Relaxed structures from a DFT study of Ti at the Σ7 (0001) twist grain boundary in hcp Ru

They can include metastable forms and reference structures, such as a clean host or a free molecule. Learned potentials proposed many of the starting structures, and made any amorphous part.

A periodic cell (Ru251Ti), relaxed in r2SCAN with the first 42 atoms held:
252
Lattice="12.3917 0 0 -6.1959 10.7316 0 0 0 25.8435" pbc="T T T"
Ru 8.261 0 1.094
Ru 2.065 3.577 1.094
Ru -4.131 7.154 1.094
Ru 5.596 0.525 1.155
Ru 2.943 1.006 1.155
Ru 0.365 1.547 1.186
Ru 10.049 2.046 1.155
Ru 7.354 2.487 1.186
Ru 4.674 3.119 1.186
Ru -0.6 4.102 1.155
Ru 9.139 4.584 1.155
Ru 6.561 5.124 1.186
Ru 3.853 5.623 1.155
Ru 1.158 6.065 1.186
Ru -1.523 6.697 1.186
Ru 5.596 7.679 1.155
Ru 2.943 8.161 1.155
Ru 0.365 8.702 1.186
Ru -2.343 9.2 1.155
Ru -5.039 9.642 1.186
Ru 4.674 10.274 1.186
Ru 4.131 0 24.749
Ru 6.796 0.525 24.688
Ru 9.449 1.006 24.688
Ru -0.365 1.547 24.658
Ru 2.343 2.046 24.688
Ru 5.038 2.487 24.658
Ru 7.718 3.119 24.658
Ru -2.065 3.577 24.749
Ru 0.6 4.102 24.688
Ru 3.253 4.584 24.688
Ru 5.831 5.124 24.658
Ru 8.539 5.623 24.688
Ru -1.158 6.065 24.658
Ru 1.522 6.697 24.658
Ru 4.131 7.154 24.749
Ru 6.796 7.679 24.688
Ru -2.943 8.161 24.688
Ru -0.365 8.702 24.658
Ru 2.343 9.2 24.688
Ru 5.038 9.642 24.658
Ru -4.674 10.274 24.658
Ru 4.127 0 3.299
Ru 1.482 0.495 3.254
Ru 11.217 1.04 3.254
Ru 8.56 1.527 3.257
Ru 5.877 2.044 3.255
Ru 3.232 2.553 3.256
Ru 0.588 3.076 3.254
Ru 10.321 3.578 3.299
Ru 7.68 4.072 3.256
Ru 5.021 4.616 3.255
Ru 2.365 5.104 3.255
Ru -0.319 5.622 3.265
Ru -2.963 6.128 3.255
Ru 6.783 6.652 3.255
Ru 4.127 7.154 3.297
Ru 1.482 7.65 3.254
Ru -1.174 8.194 3.253
Ru -3.831 8.681 3.256
Ru 5.878 9.198 3.253
Ru 3.232 9.705 3.255
Ru 0.587 10.229 3.257
Ru 5.599 0.509 5.381
Ru 2.948 1.023 5.379
Ru 0.297 1.531 5.388
Ru 10.022 2.044 5.378
Ru 7.365 2.549 5.392
Ru 4.711 3.071 5.393
Ru 2.058 3.578 5.372
Ru -0.597 4.086 5.381
Ru 9.143 4.599 5.39
Ru 6.492 5.109 5.393
Ru 3.831 5.621 5.379
Ru 1.169 6.126 5.392
Ru -1.485 6.649 5.394
Ru 8.253 7.154 5.362
Ru 5.599 7.662 5.378
Ru 2.947 8.177 5.379
Ru 0.294 8.685 5.399
Ru -2.368 9.202 5.379
Ru -5.025 9.703 5.388
Ru 4.71 10.225 5.388
Ru 2.059 10.73 5.364
Ru 1.469 0.504 7.526
Ru 11.203 1.026 7.524
Ru 8.543 1.529 7.54
Ru 5.882 2.044 7.532
Ru 3.23 2.557 7.547
Ru 0.586 3.065 7.528
Ru 10.309 3.577 7.546
Ru 7.665 4.083 7.538
Ru 5.007 4.604 7.532
Ru 2.354 5.104 7.532
Ru -2.968 6.126 7.531
Ru 6.773 6.644 7.539
Ru 1.465 7.664 7.521
Ru -1.188 8.184 7.523
Ru -3.845 8.685 7.538
Ru 5.883 9.198 7.526
Ru 3.232 9.709 7.539
Ru 0.58 10.219 7.546
Ru 4.12 0 7.559
Ru -0.315 5.622 7.552
Ru 4.119 7.154 7.557
Ru 2.045 3.586 9.635
Ru 8.248 7.154 9.617
Ru 2.053 10.728 9.622
Ru 5.593 0.502 9.666
Ru 2.945 1.025 9.663
Ru 0.3 1.531 9.659
Ru 10.008 2.048 9.654
Ru 7.352 2.536 9.665
Ru 4.698 3.082 9.669
Ru -0.595 4.075 9.652
Ru 9.152 4.605 9.68
Ru 6.494 5.11 9.67
Ru 3.811 5.626 9.662
Ru 1.157 6.116 9.65
Ru -1.495 6.654 9.674
Ru 5.589 7.658 9.661
Ru 2.947 8.178 9.662
Ru 0.3 8.677 9.679
Ru -2.385 9.204 9.662
Ru -5.037 9.689 9.66
Ru 4.696 10.236 9.662
Ru 1.499 0.463 11.726
Ru 11.216 1.087 11.725
Ru 5.816 2.03 11.739
Ru 7.695 4.032 11.742
Ru 5.007 4.665 11.735
Ru 1.501 7.616 11.743
Ru -1.176 8.285 11.748
Ru 5.814 9.184 11.734
Ru 4.12 0.011 11.826
Ru 8.525 1.531 11.766
Ru 3.242 2.569 11.767
Ru 0.619 3.02 11.772
Ru 10.272 3.54 11.824
Ru 2.312 5.104 11.791
Ti -0.457 5.609 11.833
Ru -3.003 6.138 11.784
Ru 6.769 6.642 11.759
Ru 4.13 7.158 11.829
Ru -3.874 8.689 11.768
Ru 3.241 9.717 11.765
Ru 0.595 10.206 11.766
Ru 8.274 0.003 14.017
Ru 2.086 3.571 14.015
Ru -4.117 7.162 14.023
Ru 10.889 0.466 14.107
Ru 1.176 1.089 14.109
Ru 3.87 1.532 14.077
Ru 6.578 2.032 14.108
Ru 9.15 2.572 14.082
Ru -0.594 3.068 14.057
Ru 4.694 4.039 14.113
Ru 7.372 4.667 14.114
Ru -2.331 5.102 14.086
Ru 0.437 5.61 14.099
Ru 2.971 6.153 14.084
Ru 5.617 6.63 14.083
Ru -1.503 7.601 14.095
Ru 1.176 8.251 14.11
Ru 3.872 8.688 14.072
Ru 6.576 9.186 14.106
Ru -3.24 9.723 14.077
Ru -0.588 10.208 14.078
Ru 4.144 0.001 16.22
Ru 6.801 0.503 16.178
Ru 9.446 1.026 16.179
Ru -0.299 1.542 16.17
Ru 2.385 2.05 16.181
Ru 5.04 2.539 16.179
Ru 7.693 3.084 16.181
Ru -2.049 3.579 16.221
Ru 0.601 4.075 16.183
Ru 3.25 4.603 16.181
Ru 5.896 5.113 16.181
Ru 8.579 5.631 16.187
Ru -1.154 6.116 16.177
Ru 1.5 6.669 16.185
Ru 4.149 7.159 16.224
Ru 6.8 7.66 16.181
Ru -2.943 8.181 16.177
Ru -0.301 8.688 16.173
Ru 2.387 9.209 16.179
Ru 5.04 9.697 16.177
Ru -4.697 10.238 16.176
Ru 8.271 0.001 18.286
Ru 10.925 0.507 18.314
Ru 1.187 1.028 18.315
Ru 3.845 1.531 18.304
Ru 6.507 2.044 18.315
Ru 9.159 2.555 18.303
Ru -0.581 3.069 18.306
Ru 2.076 3.576 18.288
Ru 4.727 4.083 18.316
Ru 7.383 4.606 18.316
Ru -2.351 5.109 18.305
Ru 0.312 5.622 18.313
Ru 2.966 6.133 18.305
Ru 5.616 6.646 18.306
Ru -4.12 7.157 18.288
Ru -1.468 7.659 18.315
Ru 1.189 8.185 18.315
Ru 3.846 8.688 18.304
Ru 6.507 9.2 18.315
Ru -3.232 9.709 18.303
Ru -0.581 10.223 18.303
Ru -0.294 8.688 20.449
Ru 4.137 0 20.48
Ru 6.794 0.51 20.463
Ru 9.446 1.023 20.463
Ru -0.295 1.534 20.451
Ru 2.369 2.047 20.462
Ru 5.026 2.55 20.453
Ru 7.682 3.072 20.453
Ru -2.058 3.578 20.478
Ru 0.599 4.087 20.463
Ru 3.25 4.601 20.463
Ru 5.901 5.111 20.453
Ru 8.564 5.624 20.463
Ru -1.169 6.128 20.451
Ru 1.486 6.65 20.45
Ru 4.137 7.155 20.481
Ru 6.794 7.665 20.464
Ru -2.946 8.178 20.464
Ru 2.369 9.201 20.463
Ru 5.026 9.705 20.453
Ru -4.71 10.227 20.453
Ru 8.264 0 22.546
Ru 2.068 3.577 22.546
Ru -4.128 7.154 22.547
Ru 10.909 0.495 22.589
Ru 1.173 1.039 22.589
Ru 3.83 1.526 22.587
Ru 6.513 2.043 22.589
Ru 9.158 2.551 22.587
Ru -0.588 3.076 22.588
Ru 4.712 4.071 22.59
Ru 7.37 4.616 22.589
Ru -2.366 5.104 22.589
Ru 0.317 5.62 22.588
Ru 2.962 6.128 22.589
Ru 5.608 6.653 22.588
Ru -1.482 7.649 22.589
Ru 1.173 8.193 22.589
Ru 3.83 8.681 22.588
Ru 6.513 9.198 22.59
Ru -3.234 9.706 22.588
Ru -0.588 10.23 22.587

A periodic cell (Ru251Ti), relaxed in r2SCAN with the first 42 atoms held:
252
Lattice="12.3917 0 0 -6.1959 10.7316 0 0 0 25.8435" pbc="T T T"
Ru 8.261 0 1.094
Ru 2.065 3.577 1.094
Ru -4.131 7.154 1.094
Ru 5.596 0.525 1.155
Ru 2.943 1.006 1.155
Ru 0.365 1.547 1.186
Ru 10.049 2.046 1.155
Ru 7.354 2.487 1.186
Ru 4.674 3.119 1.186
Ru -0.6 4.102 1.155
Ru 9.139 4.584 1.155
Ru 6.561 5.124 1.186
Ru 3.853 5.623 1.155
Ru 1.158 6.065 1.186
Ru -1.523 6.697 1.186
Ru 5.596 7.679 1.155
Ru 2.943 8.161 1.155
Ru 0.365 8.702 1.186
Ru -2.343 9.2 1.155
Ru -5.039 9.642 1.186
Ru 4.674 10.274 1.186
Ru 4.131 0 24.749
Ru 6.796 0.525 24.688
Ru 9.449 1.006 24.688
Ru -0.365 1.547 24.658
Ru 2.343 2.046 24.688
Ru 5.038 2.487 24.658
Ru 7.718 3.119 24.658
Ru -2.065 3.577 24.749
Ru 0.6 4.102 24.688
Ru 3.253 4.584 24.688
Ru 5.831 5.124 24.658
Ru 8.539 5.623 24.688
Ru -1.158 6.065 24.658
Ru 1.522 6.697 24.658
Ru 4.131 7.154 24.749
Ru 6.796 7.679 24.688
Ru -2.943 8.161 24.688
Ru -0.365 8.702 24.658
Ru 2.343 9.2 24.688
Ru 5.038 9.642 24.658
Ru -4.674 10.274 24.658
Ru 4.127 0.005 3.3
Ru 1.485 0.497 3.254
Ru 11.219 1.043 3.253
Ru 8.563 1.531 3.257
Ru 5.879 2.047 3.254
Ru 3.234 2.554 3.255
Ru 0.589 3.079 3.265
Ru -2.067 3.579 3.297
Ru 7.68 4.074 3.254
Ru 5.022 4.62 3.254
Ru 2.365 5.108 3.255
Ru -0.316 5.625 3.254
Ru -2.962 6.132 3.255
Ru 6.785 6.656 3.255
Ru 4.128 7.157 3.299
Ru 1.483 7.651 3.255
Ru -1.173 8.198 3.254
Ru -3.831 8.685 3.256
Ru 5.879 9.201 3.253
Ru 3.234 9.709 3.256
Ru 0.589 10.234 3.256
Ru 8.258 0.006 5.364
Ru 5.603 0.514 5.381
Ru 2.949 1.03 5.388
Ru 0.3 1.539 5.39
Ru 10.029 2.052 5.387
Ru 7.37 2.555 5.391
Ru 4.716 3.077 5.389
Ru 2.062 3.584 5.368
Ru -0.592 4.093 5.381
Ru 9.145 4.606 5.377
Ru 6.494 5.116 5.389
Ru 3.83 5.63 5.379
Ru 1.174 6.13 5.398
Ru -1.482 6.657 5.388
Ru -4.134 7.16 5.361
Ru 5.602 7.669 5.378
Ru 2.95 8.182 5.38
Ru 0.299 8.694 5.393
Ru -2.365 9.207 5.379
Ru -5.021 9.708 5.39
Ru 4.712 10.23 5.39
Ru 1.477 0.515 7.524
Ru 11.203 1.037 7.518
Ru 8.556 1.542 7.545
Ru 5.889 2.052 7.528
Ru 3.238 2.56 7.533
Ru 10.316 3.582 7.545
Ru 7.667 4.093 7.526
Ru 5.012 4.614 7.529
Ru 2.354 5.119 7.536
Ru -0.305 5.635 7.524
Ru -2.959 6.142 7.536
Ru 6.78 6.656 7.536
Ru 1.474 7.666 7.535
Ru -1.183 8.197 7.526
Ru -3.839 8.695 7.539
Ru 5.887 9.209 7.528
Ru 3.236 9.718 7.541
Ru 0.586 10.232 7.543
Ru 4.122 0.011 7.562
Ru 0.584 3.078 7.56
Ru 4.124 7.165 7.556
Ru 8.258 0.012 9.623
Ru 2.054 3.584 9.634
Ru -4.136 7.165 9.617
Ru 5.6 0.512 9.664
Ru 2.947 1.046 9.68
Ru 0.306 1.543 9.651
Ru 10.03 2.063 9.678
Ru 7.364 2.551 9.66
Ru 4.706 3.091 9.664
Ru -0.604 4.098 9.655
Ru 9.149 4.616 9.656
Ru 6.501 5.124 9.661
Ru 3.823 5.637 9.66
Ru 1.162 6.12 9.677
Ru -1.496 6.681 9.652
Ru 5.599 7.671 9.662
Ru 2.956 8.191 9.664
Ru 0.31 8.7 9.667
Ru -2.376 9.219 9.663
Ru -5.032 9.704 9.664
Ru 4.705 10.25 9.664
Ru 1.534 0.452 11.749
Ru 5.841 2.038 11.729
Ru 7.711 4.056 11.725
Ru 5.034 4.68 11.733
Ru -0.392 5.656 11.737
Ru 1.518 7.632 11.736
Ru -1.162 8.261 11.732
Ru 5.821 9.201 11.736
Ru 4.131 0.009 11.831
Ru 11.231 1.105 11.753
Ru 8.522 1.547 11.77
Ru 3.279 2.576 11.788
Ru 10.287 3.599 11.83
Ru 2.355 5.137 11.771
Ru -2.949 6.163 11.759
Ru 6.787 6.644 11.761
Ru 4.133 7.164 11.825
Ru -3.865 8.694 11.764
Ru 3.251 9.744 11.764
Ru 0.595 10.219 11.765
Ti 0.624 3.112 11.85
Ru -4.127 7.146 14.014
Ru 2.072 10.72 14.017
Ru 10.875 0.448 14.119
Ru 1.159 1.079 14.103
Ru 3.856 1.522 14.09
Ru 6.555 2.016 14.111
Ru 9.144 2.559 14.075
Ru -0.631 3.021 14.083
Ru 2.113 3.572 14.058
Ru 4.683 4.023 14.105
Ru 7.365 4.652 14.108
Ru -2.34 5.098 14.07
Ru 0.387 5.575 14.085
Ru 2.954 6.133 14.088
Ru 5.602 6.617 14.077
Ru -1.514 7.598 14.103
Ru 1.163 8.225 14.111
Ru 3.858 8.68 14.076
Ru 6.566 9.176 14.106
Ru -3.245 9.714 14.075
Ru -0.595 10.19 14.079
Ru 6.792 0.489 16.18
Ru 9.437 1.014 16.183
Ru -0.305 1.515 16.191
Ru 2.373 2.03 16.188
Ru 5.031 2.529 16.183
Ru 7.685 3.071 16.176
Ru -2.057 3.567 16.227
Ru 0.596 4.066 16.176
Ru 3.247 4.595 16.191
Ru 5.891 5.102 16.178
Ru 8.572 5.618 16.176
Ru -1.159 6.101 16.172
Ru 1.49 6.646 16.177
Ru 4.14 7.146 16.221
Ru 6.793 7.644 16.178
Ru -2.952 8.168 16.175
Ru -0.309 8.674 16.178
Ru 2.374 9.194 16.178
Ru 5.03 9.679 16.181
Ru -4.704 10.224 16.181
Ru -2.058 10.718 16.224
Ru 10.916 0.495 18.32
Ru 1.181 1.016 18.319
Ru 3.838 1.521 18.307
Ru 6.502 2.034 18.316
Ru 9.151 2.545 18.305
Ru -0.586 3.058 18.306
Ru 2.068 3.567 18.29
Ru 4.724 4.074 18.317
Ru 7.378 4.595 18.314
Ru -2.357 5.099 18.3
Ru 0.306 5.609 18.312
Ru 2.959 6.123 18.303
Ru 5.61 6.636 18.304
Ru -4.125 7.145 18.285
Ru -1.474 7.648 18.313
Ru 1.182 8.171 18.314
Ru 3.837 8.676 18.305
Ru 6.502 9.187 18.316
Ru -3.238 9.697 18.304
Ru -0.586 10.212 18.305
Ru 2.068 10.722 18.287
Ru 6.79 0.503 20.464
Ru 9.441 1.017 20.464
Ru -0.299 1.526 20.454
Ru 2.365 2.04 20.464
Ru 5.022 2.544 20.455
Ru 7.678 3.066 20.452
Ru -2.062 3.572 20.48
Ru 0.594 4.081 20.462
Ru 3.247 4.594 20.464
Ru 5.898 5.105 20.453
Ru 8.562 5.617 20.462
Ru -1.174 6.12 20.451
Ru 1.482 6.643 20.453
Ru 4.134 7.148 20.481
Ru 6.791 7.657 20.463
Ru -2.95 8.17 20.463
Ru -0.298 8.681 20.451
Ru 2.365 9.194 20.464
Ru 5.022 9.697 20.453
Ru -4.713 10.219 20.454
Ru -2.062 10.725 20.481
Ru 2.066 3.574 22.547
Ru -4.129 7.15 22.546
Ru 2.066 10.728 22.546
Ru 10.907 0.491 22.59
Ru 1.172 1.035 22.59
Ru 3.828 1.523 22.588
Ru 6.511 2.04 22.589
Ru 9.156 2.548 22.589
Ru -0.591 3.073 22.588
Ru 4.711 4.069 22.589
Ru 7.368 4.613 22.59
Ru -2.368 5.1 22.587
Ru 0.315 5.617 22.589
Ru 2.96 6.125 22.589
Ru 5.606 6.65 22.588
Ru -1.485 7.645 22.59
Ru 1.171 8.19 22.589
Ru 3.828 8.677 22.588
Ru 6.511 9.194 22.59
Ru -3.236 9.702 22.589
Ru -0.59 10.227 22.588

A periodic cell (Ru251Ti), relaxed in r2SCAN with the first 42 atoms held:
252
Lattice="12.3917 0 0 -6.1959 10.7316 0 0 0 25.8435" pbc="T T T"
Ru 8.261 0 1.094
Ru 2.065 3.577 1.094
Ru -4.131 7.154 1.094
Ru 5.596 0.525 1.155
Ru 2.943 1.006 1.155
Ru 0.365 1.547 1.186
Ru 10.049 2.046 1.155
Ru 7.354 2.487 1.186
Ru 4.674 3.119 1.186
Ru -0.6 4.102 1.155
Ru 9.139 4.584 1.155
Ru 6.561 5.124 1.186
Ru 3.853 5.623 1.155
Ru 1.158 6.065 1.186
Ru -1.523 6.697 1.186
Ru 5.596 7.679 1.155
Ru 2.943 8.161 1.155
Ru 0.365 8.702 1.186
Ru -2.343 9.2 1.155
Ru -5.039 9.642 1.186
Ru 4.674 10.274 1.186
Ru 4.131 0 24.749
Ru 6.796 0.525 24.688
Ru 9.449 1.006 24.688
Ru -0.365 1.547 24.658
Ru 2.343 2.046 24.688
Ru 5.038 2.487 24.658
Ru 7.718 3.119 24.658
Ru -2.065 3.577 24.749
Ru 0.6 4.102 24.688
Ru 3.253 4.584 24.688
Ru 5.831 5.124 24.658
Ru 8.539 5.623 24.688
Ru -1.158 6.065 24.658
Ru 1.522 6.697 24.658
Ru 4.131 7.154 24.749
Ru 6.796 7.679 24.688
Ru -2.943 8.161 24.688
Ru -0.365 8.702 24.658
Ru 2.343 9.2 24.688
Ru 5.038 9.642 24.658
Ru -4.674 10.274 24.658
Ru 1.485 0.495 3.259
Ru 11.219 1.04 3.252
Ru 8.563 1.528 3.256
Ru 5.881 2.043 3.252
Ru 3.234 2.554 3.258
Ru 0.594 3.077 3.258
Ru 10.323 3.578 3.295
Ru 7.681 4.072 3.254
Ru 5.025 4.617 3.259
Ru 2.366 5.102 3.259
Ru -0.316 5.622 3.259
Ru -2.961 6.129 3.256
Ru 6.787 6.654 3.256
Ru 4.131 7.157 3.295
Ru 1.485 7.651 3.252
Ru -1.172 8.195 3.254
Ru -3.829 8.681 3.257
Ru 5.88 9.198 3.254
Ru 3.236 9.706 3.255
Ru 0.59 10.23 3.255
Ru -2.065 10.73 3.295
Ru 8.261 0 5.362
Ru 5.605 0.509 5.378
Ru 2.949 1.019 5.37
Ru 0.303 1.526 5.382
Ru 10.029 2.047 5.378
Ru 7.374 2.55 5.39
Ru 4.722 3.077 5.381
Ru 2.065 3.577 5.394
Ru -0.593 4.091 5.37
Ru 9.148 4.6 5.38
Ru 6.496 5.111 5.394
Ru 3.839 5.622 5.37
Ru 1.17 6.128 5.381
Ru -1.479 6.649 5.394
Ru -4.131 7.155 5.365
Ru 5.606 7.664 5.38
Ru 2.953 8.177 5.378
Ru 0.3 8.689 5.391
Ru -2.362 9.199 5.38
Ru -5.018 9.705 5.393
Ru 4.716 10.225 5.39
Ru 1.479 0.513 7.539
Ru 11.211 1.03 7.528
Ru 8.56 1.533 7.54
Ru 5.892 2.043 7.528
Ru 3.248 2.55 7.523
Ru 0.581 3.066 7.523
Ru 7.672 4.082 7.529
Ru 5.01 4.604 7.539
Ru 2.362 5.117 7.523
Ru -0.298 5.616 7.539
Ru -2.957 6.133 7.542
Ru 6.786 6.648 7.542
Ru 1.479 7.661 7.528
Ru -1.178 8.182 7.529
Ru -3.835 8.684 7.542
Ru 5.893 9.2 7.529
Ru 3.24 9.706 7.539
Ru 0.587 10.226 7.54
Ru 10.323 3.579 7.557
Ru 4.131 7.155 7.557
Ru -2.068 10.73 7.557
Ru 8.26 0 9.621
Ti 2.064 3.578 9.65
Ru -4.132 7.154 9.625
Ru 5.604 0.499 9.665
Ru 2.953 1.016 9.671
Ru 0.31 1.518 9.669
Ru 10.019 2.051 9.664
Ru 7.366 2.536 9.665
Ru 4.724 3.089 9.669
Ru -0.599 4.088 9.671
Ru 9.155 4.604 9.667
Ru 6.512 5.112 9.667
Ru 3.838 5.629 9.671
Ru 1.157 6.126 9.668
Ru -1.489 6.662 9.667
Ru 5.604 7.656 9.668
Ru 2.961 8.183 9.665
Ru 0.316 8.69 9.666
Ru -2.37 9.205 9.667
Ru -5.027 9.689 9.667
Ru 4.707 10.239 9.665
Ru 1.523 0.458 11.738
Ru 11.224 1.086 11.733
Ru 5.836 2.027 11.734
Ru 7.715 4.032 11.736
Ru 5.035 4.67 11.739
Ru -0.368 5.606 11.739
Ru 1.52 7.622 11.732
Ru -1.157 8.245 11.736
Ru 5.827 9.189 11.737
Ru 8.537 1.533 11.768
Ru 3.252 2.574 11.796
Ru 0.601 3.05 11.795
Ru 10.319 3.577 11.828
Ru 2.337 5.109 11.796
Ru -2.945 6.15 11.77
Ru 6.796 6.629 11.771
Ru 4.132 7.16 11.828
Ru -3.857 8.685 11.771
Ru 3.252 9.726 11.767
Ru 0.598 10.207 11.767
Ru -2.064 10.728 11.827
Ru 8.262 0 14.019
Ru 2.066 3.577 13.997
Ru -4.13 7.154 14.017
Ru 10.873 0.46 14.111
Ru 1.159 1.091 14.11
Ru 3.859 1.524 14.087
Ru 6.559 2.029 14.11
Ru 9.138 2.569 14.081
Ru -0.607 3.05 14.087
Ru 4.672 4.034 14.111
Ru 7.352 4.666 14.108
Ru -2.344 5.109 14.082
Ru 0.368 5.604 14.11
Ru 2.948 6.154 14.087
Ru 5.599 6.629 14.082
Ru -1.52 7.61 14.108
Ru 1.16 8.24 14.111
Ru 3.855 8.688 14.08
Ru 6.564 9.185 14.107
Ru -3.251 9.721 14.082
Ru -0.598 10.203 14.08
Ru 4.133 -0.001 16.218
Ru 6.789 0.5 16.18
Ru 9.433 1.025 16.18
Ru -0.312 1.534 16.181
Ru 2.37 2.053 16.184
Ru 5.026 2.539 16.181
Ru 7.682 3.082 16.178
Ru -2.065 3.577 16.218
Ru 0.595 4.077 16.184
Ru 3.236 4.601 16.184
Ru 5.883 5.11 16.18
Ru 8.564 5.627 16.18
Ru -1.169 6.116 16.179
Ru 1.486 6.658 16.18
Ru 4.133 7.156 16.218
Ru 6.789 7.657 16.18
Ru -2.957 8.179 16.18
Ru -0.313 8.687 16.178
Ru 2.37 9.205 16.18
Ru 5.027 9.693 16.177
Ru -4.709 10.236 16.179
Ru 8.262 -0.001 18.288
Ru 10.913 0.505 18.314
Ru 1.178 1.026 18.316
Ru 3.835 1.529 18.306
Ru 6.498 2.043 18.314
Ru 9.149 2.554 18.304
Ru -0.592 3.068 18.306
Ru 2.066 3.577 18.288
Ru 4.718 4.083 18.316
Ru 7.373 4.604 18.316
Ru -2.362 5.108 18.304
Ru 0.301 5.62 18.316
Ru 2.954 6.132 18.305
Ru 5.605 6.645 18.305
Ru -4.13 7.154 18.288
Ru -1.478 7.659 18.316
Ru 1.178 8.182 18.314
Ru 3.835 8.685 18.304
Ru 6.498 9.198 18.316
Ru -3.243 9.708 18.304
Ru -0.591 10.222 18.305
Ru 4.131 -0.001 20.48
Ru 6.788 0.509 20.464
Ru 9.439 1.023 20.464
Ru -0.301 1.533 20.452
Ru 2.363 2.046 20.464
Ru 5.02 2.549 20.452
Ru 7.675 3.071 20.453
Ru -2.065 3.577 20.48
Ru 0.591 4.086 20.464
Ru 3.244 4.6 20.464
Ru 5.895 5.11 20.454
Ru 8.558 5.623 20.464
Ru -1.176 6.127 20.454
Ru 1.479 6.649 20.452
Ru 4.131 7.154 20.48
Ru 6.788 7.663 20.464
Ru -2.952 8.177 20.465
Ru -0.301 8.687 20.453
Ru 2.362 9.2 20.464
Ru 5.02 9.704 20.453
Ru -4.716 10.226 20.454
Ru 8.261 -0.001 22.547
Ru 2.065 3.576 22.546
Ru -4.131 7.154 22.546
Ru 10.906 0.494 22.589
Ru 1.17 1.039 22.59
Ru 3.827 1.526 22.589
Ru 6.51 2.043 22.589
Ru 9.154 2.551 22.588
Ru -0.592 3.076 22.589
Ru 4.709 4.071 22.59
Ru 7.366 4.615 22.59
Ru -2.369 5.103 22.589
Ru 0.315 5.62 22.59
Ru 2.959 6.128 22.59
Ru 5.604 6.653 22.589
Ru -1.486 7.649 22.59
Ru 1.171 8.193 22.589
Ru 3.827 8.681 22.588
Ru 6.51 9.197 22.59
Ru -3.237 9.705 22.589
Ru -0.592 10.23 22.588
